Relaxed structures: Fd-3m LuRh2(111) on P4/mmm TiAl(001)

5 cells of LuRh2(111) on 15 of TiAl(001), with [1-21] along [130]; the film is strained by +1.9% and −1.9% in the plane and +0.2% along its normal. The learned potential PET-MAD placed the film on the substrate, for up to three pairs of terminations. DFT then relaxed up to 6 Å on each side of the interface, with the rest of the substrate held and the rest of the film rigid, and the same atoms of each slab alone.

The interface (45 Al, 30 Lu, 60 Rh and 45 Ti atoms), relaxed in r2SCAN+rVV10:
180
Lattice="2.8062 8.4186 0 -14.031 0 0 0 0 38.4" pbc="T T F"
Al -12.63 1.404 7.697
Al -9.824 1.404 7.697
Al -7.018 1.404 7.697
Al -4.212 1.404 7.697
Al -1.406 1.404 7.697
Al -9.824 4.21 7.697
Al -7.018 4.21 7.697
Al -4.212 4.21 7.697
Al -1.406 4.21 7.697
Al 1.4 4.21 7.697
Al -9.824 7.016 7.697
Al -7.018 7.016 7.697
Al -4.212 7.016 7.697
Al -1.406 7.016 7.697
Al 1.4 7.016 7.697
Ti -11.226 0 9.609
Ti -8.42 0 9.609
Ti -5.614 0 9.609
Ti -2.808 0 9.609
Ti -0.002 0 9.609
Ti -11.226 2.806 9.609
Ti -8.42 2.806 9.609
Ti -5.614 2.806 9.609
Ti -2.808 2.806 9.609
Ti -0.001 2.806 9.609
Ti -11.226 5.612 9.609
Ti -8.42 5.612 9.609
Ti -5.614 5.612 9.609
Ti -2.808 5.612 9.609
Ti -0.001 5.612 9.609
Al -12.629 1.403 11.648
Al -9.823 1.403 11.648
Al -7.017 1.403 11.648
Al -4.211 1.403 11.648
Al -1.405 1.403 11.648
Al -9.823 4.209 11.648
Al -7.017 4.209 11.648
Al -4.211 4.209 11.648
Al -1.405 4.209 11.648
Al 1.402 4.209 11.648
Al -9.823 7.015 11.648
Al -7.017 7.015 11.648
Al -4.211 7.015 11.648
Al -1.405 7.015 11.648
Al 1.402 7.015 11.648
Ti -2.81 2.812 13.59
Ti 0.022 5.627 13.623
Ti -2.829 8.409 13.623
Ti -2.809 0.014 13.663
Ti 0.003 0.011 13.671
Ti -11.216 2.809 13.676
Ti -8.436 2.793 13.687
Ti -5.624 2.803 13.673
Ti 0.01 2.822 13.678
Ti -11.208 5.629 13.679
Ti -8.413 5.605 13.682
Ti -5.624 5.598 13.672
Ti -2.803 5.605 13.659
Ti -8.431 8.41 13.69
Ti -5.631 8.388 13.665
Al -4.238 1.413 15.608
Al -1.474 1.487 15.642
Al -1.383 4.228 15.607
Al -1.403 7.022 15.614
Al -7.029 1.329 15.655
Al -12.626 1.421 15.696
Al -9.852 1.351 15.716
Al -4.146 4.144 15.659
Al -9.822 4.227 15.744
Al -7.022 4.198 15.709
Al -12.595 4.28 15.676
Al -9.813 7.025 15.746
Al -4.202 6.981 15.668
Al 1.395 7.042 15.674
Al -7.037 6.973 15.751
Ti -2.974 0.076 17.539
Ti -2.654 5.565 17.547
Ti -0.181 0.177 17.63
Ti -8.406 2.696 17.616
Ti -5.589 2.698 17.591
Ti -0.036 2.966 17.556
Ti -11.281 2.817 17.741
Ti -5.446 5.477 17.667
Ti -11.205 5.695 17.74
Ti -5.599 8.323 17.711
Ti -8.357 5.552 17.846
Ti 0.06 5.77 17.808
Ti -2.859 8.33 17.762
Ti -8.493 8.396 17.797
Ti -2.757 2.789 17.913
Rh -4.562 1.316 19.547
Rh -12.437 3.933 19.535
Rh -7.219 1.904 19.582
Rh -1.037 4.496 19.616
Rh -1.393 7.112 19.581
Rh -2.143 0.362 19.749
Rh -9.463 0.483 19.718
Rh -0.274 2.035 19.748
Rh -9.738 3.045 19.665
Rh -3.444 5.494 19.745
Rh -5.404 3.782 19.782
Rh -5.973 6.391 19.761
Rh -8.432 7.061 19.836
Rh -10.883 7.924 19.751
Rh -10.369 5.423 19.969
Lu -11.823 1.358 21.038
Lu -3.91 8.022 21.001
Lu 1.067 6.284 21.074
Lu -2.827 2.932 21.191
Lu -7.819 4.548 21.15
Rh -3.772 0.129 21.795
Rh -8.771 1.852 21.823
Rh 0.184 3.558 21.803
Rh -4.917 5.282 21.875
Rh -9.894 6.948 21.939
Lu -0.736 0.724 22.376
Lu -5.791 2.387 22.362
Lu -10.86 4.117 22.42
Lu -1.894 5.814 22.354
Lu -6.918 7.511 22.386
Rh -7.746 0.758 23.939
Rh -10.29 1.6 23.943
Rh -3.273 1.605 23.905
Rh -12.808 2.44 23.921
Rh -8.321 3.294 23.938
Rh -1.317 3.286 23.927
Rh -3.838 4.118 23.946
Rh 0.651 4.978 23.943
Rh 0.102 7.484 23.925
Rh -2.438 8.325 23.935
Rh -6.368 4.961 23.961
Rh -8.875 5.811 23.98
Rh -11.423 6.652 23.978
Rh -4.385 6.662 23.97
Rh -9.444 8.361 23.987
Lu -0.748 0.757 25.538
Lu -5.799 2.441 25.538
Lu -10.85 4.125 25.538
Lu -1.87 5.808 25.538
Lu -6.922 7.492 25.538
Rh -11.778 1.353 26.097
Rh -2.798 3.036 26.097
Rh -7.849 4.72 26.097
Rh 1.13 6.404 26.097
Rh -3.921 8.087 26.097
Lu -3.732 0.23 26.509
Lu -8.783 1.914 26.509
Lu 0.197 3.597 26.509
Lu -4.854 5.281 26.509
Lu -9.905 6.965 26.509
Rh -10.741 0.215 28.209
Rh -13.29 1.074 28.213
Rh -6.246 1.081 28.236
Rh -1.761 1.899 28.209
Rh -11.297 2.765 28.236
Rh -4.31 2.758 28.213
Rh -6.812 3.582 28.209
Rh -9.361 4.442 28.213
Rh -2.317 4.449 28.236
Rh -11.864 5.266 28.209
Rh -7.369 6.132 28.236
Rh -0.381 6.125 28.213
Rh -2.884 6.95 28.209
Rh -5.432 7.809 28.213
Rh 1.611 7.816 28.236
Lu -3.732 0.225 29.608
Lu -8.784 1.909 29.608
Lu 0.196 3.593 29.608
Lu -4.855 5.276 29.608
Lu -9.906 6.96 29.608
Rh -0.734 0.824 30.414
Rh -5.785 2.508 30.414
Rh -10.836 4.191 30.414
Rh -1.857 5.875 30.414
Rh -6.908 7.559 30.414
Lu -11.762 1.406 30.714
Lu -2.783 3.09 30.714
Lu -7.834 4.774 30.714
Lu 1.146 6.457 30.714
Lu -3.905 8.141 30.714

The strained slab of Fd-3m LuRh2(111) alone (30 Lu and 60 Rh atoms), relaxed in r2SCAN+rVV10:
90
Lattice="2.8062 8.4186 0 -14.031 0 0 0 0 24" pbc="T T F"
Rh -9.28 0.46 6.54
Rh -0.298 2.144 6.539
Rh -5.351 3.828 6.538
Rh -10.403 5.512 6.539
Rh -1.422 7.196 6.538
Rh -2.254 0.465 6.555
Rh -4.807 1.321 6.563
Rh -7.305 2.148 6.555
Rh -9.859 3.003 6.563
Rh -12.355 3.83 6.556
Rh -0.88 4.687 6.562
Rh -3.376 5.515 6.556
Rh -5.93 6.372 6.562
Rh -8.428 7.2 6.556
Rh -10.98 8.056 6.562
Lu -11.806 1.302 7.738
Lu -2.827 2.986 7.734
Lu -7.879 4.67 7.732
Lu 1.101 6.354 7.732
Lu -3.949 8.037 7.734
Rh -3.76 0.199 8.629
Rh -8.81 1.883 8.629
Rh 0.169 3.567 8.629
Rh -4.882 5.25 8.629
Rh -9.933 6.934 8.629
Lu -0.767 0.764 9.027
Lu -5.817 2.449 9.026
Lu -10.868 4.134 9.027
Lu -1.888 5.816 9.027
Lu -6.939 7.498 9.027
Rh -7.758 0.755 10.688
Rh -10.324 1.614 10.689
Rh -3.275 1.629 10.7
Rh -12.809 2.438 10.688
Rh -8.326 3.313 10.701
Rh -1.344 3.298 10.689
Rh -3.829 4.122 10.688
Rh -6.396 4.981 10.689
Rh 0.654 4.997 10.701
Rh -8.88 5.806 10.688
Rh -11.447 6.665 10.689
Rh -4.397 6.681 10.7
Rh 0.099 7.489 10.688
Rh -2.467 8.349 10.689
Rh -9.449 8.364 10.701
Lu -0.76 0.77 12.284
Lu -5.811 2.453 12.284
Lu -10.862 4.137 12.284
Lu -1.882 5.821 12.284
Lu -6.934 7.504 12.284
Rh -11.79 1.365 12.844
Rh -2.81 3.049 12.844
Rh -7.862 4.732 12.844
Rh 1.118 6.416 12.844
Rh -3.933 8.1 12.844
Lu -3.744 0.242 13.255
Lu -8.795 1.926 13.255
Lu 0.185 3.61 13.255
Lu -4.866 5.294 13.255
Lu -9.917 6.977 13.255
Rh -10.753 0.228 14.956
Rh -13.302 1.087 14.96
Rh -6.258 1.093 14.983
Rh -1.773 1.911 14.956
Rh -11.309 2.777 14.983
Rh -4.322 2.77 14.96
Rh -6.824 3.595 14.956
Rh -9.373 4.454 14.96
Rh -2.329 4.461 14.983
Rh -11.876 5.279 14.956
Rh -7.381 6.145 14.983
Rh -0.393 6.138 14.96
Rh -2.896 6.962 14.956
Rh -5.444 7.822 14.96
Rh 1.599 7.828 14.983
Lu -3.744 0.238 16.355
Lu -8.796 1.921 16.355
Lu 0.184 3.605 16.355
Lu -4.867 5.289 16.355
Lu -9.918 6.972 16.355
Rh -0.746 0.836 17.16
Rh -5.797 2.52 17.16
Rh -10.848 4.204 17.16
Rh -1.869 5.888 17.16
Rh -6.92 7.571 17.16
Lu -11.774 1.419 17.461
Lu -2.795 3.102 17.461
Lu -7.846 4.786 17.461
Lu 1.134 6.47 17.461
Lu -3.917 8.153 17.461

The interface (45 Al, 30 Lu, 60 Rh and 45 Ti atoms), relaxed in r2SCAN+rVV10:
180
Lattice="2.8062 8.4186 0 -14.031 0 0 0 0 36" pbc="T T F"
Ti -11.229 2.805 6.521
Ti -8.423 2.805 6.521
Ti -5.617 2.805 6.521
Ti -2.811 2.805 6.521
Ti -0.005 2.805 6.521
Ti -11.229 5.611 6.521
Ti -8.423 5.611 6.521
Ti -5.617 5.611 6.521
Ti -2.811 5.611 6.521
Ti -0.005 5.611 6.521
Ti -8.423 8.417 6.521
Ti -5.617 8.417 6.521
Ti -2.811 8.417 6.521
Ti -0.005 8.417 6.521
Ti 2.801 8.417 6.521
Al -12.629 1.406 8.441
Al -9.823 1.406 8.441
Al -7.017 1.406 8.441
Al -4.21 1.406 8.441
Al -1.404 1.406 8.441
Al -9.823 4.212 8.441
Al -7.017 4.212 8.441
Al -4.21 4.212 8.441
Al -1.404 4.212 8.441
Al 1.402 4.212 8.441
Al -9.823 7.018 8.441
Al -7.017 7.018 8.441
Al -4.21 7.018 8.441
Al -1.404 7.018 8.441
Al 1.402 7.018 8.441
Ti -11.226 0 10.459
Ti -8.42 0 10.459
Ti -5.614 0 10.459
Ti -2.808 0 10.459
Ti -0.001 0 10.459
Ti -11.226 2.806 10.459
Ti -8.42 2.806 10.459
Ti -5.614 2.806 10.459
Ti -2.808 2.806 10.459
Ti -0.001 2.806 10.459
Ti -11.226 5.612 10.459
Ti -8.42 5.612 10.459
Ti -5.614 5.612 10.459
Ti -2.808 5.612 10.459
Ti -0.001 5.612 10.459
Al -9.828 4.216 12.45
Al -12.636 1.405 12.47
Al -9.841 1.41 12.457
Al -7.012 1.414 12.456
Al -4.21 1.392 12.466
Al -1.409 1.383 12.475
Al -7.003 4.23 12.467
Al -4.207 4.215 12.474
Al -1.407 4.197 12.476
Al 1.389 4.195 12.469
Al -9.814 7.017 12.459
Al -7.012 7.017 12.469
Al -4.208 7.024 12.468
Al -1.399 7.016 12.472
Al 1.397 7.007 12.469
Ti -8.442 2.843 14.437
Ti -11.227 0.007 14.49
Ti -8.426 0.042 14.467
Ti -5.613 0.013 14.491
Ti -11.233 2.834 14.513
Ti -5.606 2.802 14.501
Ti -2.833 2.763 14.488
Ti -0.03 2.758 14.528
Ti -11.209 5.593 14.459
Ti -8.427 5.609 14.503
Ti -2.787 5.635 14.491
Ti -0.004 5.602 14.519
Ti -5.578 5.657 14.538
Ti -11.222 8.384 14.495
Ti -0.008 8.383 14.54
Al -9.911 1.42 16.431
Al -7.152 1.564 16.444
Al -1.442 4.178 16.446
Al -6.989 4.267 16.411
Al -4.175 4.197 16.464
Al 1.353 4.153 16.455
Al 1.549 6.834 16.519
Al -9.716 7.034 16.45
Al -1.352 1.272 16.568
Al -12.695 1.367 16.565
Al -4.263 1.402 16.612
Al -1.413 6.966 16.619
Al -6.938 7.081 16.557
Al -4.243 7.15 16.551
Al -9.836 4.244 16.748
Rh -11.417 2.725 18.134
Rh -5.488 5.379 18.122
Rh -8.174 5.707 18.14
Rh -11.197 0.034 18.179
Rh -0.171 3.106 18.21
Rh -2.776 4.292 18.511
Rh -6.647 0.782 18.612
Rh -2.489 1.797 18.604
Rh -7.219 3.304 18.619
Rh 1.078 7.757 18.626
Rh -1.379 8.381 18.634
Rh -9.066 1.67 18.663
Rh 1.654 5.111 18.699
Rh -3.252 6.674 18.703
Rh -10.457 6.784 18.732
Lu -13.676 0.92 19.731
Lu -5.933 7.595 19.747
Lu -4.842 2.693 19.791
Lu -9.783 4.231 19.905
Lu -0.747 5.845 19.881
Rh -10.83 1.451 20.511
Rh -6.839 4.962 20.515
Rh -1.589 3.19 20.569
Rh 2.037 6.654 20.728
Rh -2.834 8.18 20.701
Lu -12.752 3.694 21.095
Lu -8.882 7.127 21.056
Lu -2.706 0.452 21.151
Lu -7.726 2.012 21.183
Lu -3.836 5.44 21.152
Rh -5.785 3.773 22.649
Rh -9.713 0.395 22.66
Rh -12.25 1.221 22.694
Rh -5.2 1.266 22.719
Rh -0.706 2.088 22.725
Rh -10.274 2.931 22.655
Rh -3.253 2.942 22.654
Rh -8.317 4.614 22.676
Rh -1.284 4.626 22.702
Rh -10.834 5.45 22.706
Rh -6.342 6.314 22.699
Rh -4.39 7.977 22.734
Rh 0.654 6.292 22.788
Rh -1.845 7.119 22.763
Rh 2.639 7.996 22.772
Lu -2.701 0.403 24.3
Lu -7.752 2.087 24.3
Lu 1.228 3.771 24.3
Lu -3.823 5.454 24.3
Lu -8.874 7.138 24.3
Rh 0.3 0.999 24.86
Rh -4.751 2.682 24.86
Rh -9.803 4.366 24.86
Rh -0.823 6.05 24.86
Rh -5.874 7.733 24.86
Lu -10.736 1.56 25.271
Lu -1.756 3.243 25.271
Lu -6.807 4.927 25.271
Lu 2.173 6.611 25.271
Lu -2.878 8.294 25.271
Rh -8.199 0.727 26.999
Rh -1.212 0.72 26.976
Rh -3.714 1.545 26.972
Rh -6.263 2.404 26.976
Rh 0.781 2.411 26.999
Rh -8.765 3.228 26.972
Rh -11.314 4.088 26.976
Rh -4.27 4.095 26.999
Rh 0.215 4.912 26.972
Rh -9.322 5.778 26.999
Rh -2.334 5.771 26.976
Rh -4.837 6.596 26.972
Rh -7.385 7.455 26.976
Rh -0.342 7.462 26.999
Rh -9.888 8.28 26.972
Lu -10.737 1.555 28.371
Lu -1.757 3.239 28.371
Lu -6.808 4.922 28.371
Lu 2.172 6.606 28.371
Lu -2.879 8.29 28.371
Rh -2.687 0.47 29.176
Rh -7.738 2.154 29.176
Rh 1.242 3.837 29.176
Rh -3.81 5.521 29.176
Rh -8.861 7.205 29.176
Lu 0.316 1.052 29.477
Lu -4.736 2.736 29.477
Lu -9.787 4.42 29.477
Lu -0.807 6.103 29.477
Lu -5.858 7.787 29.477
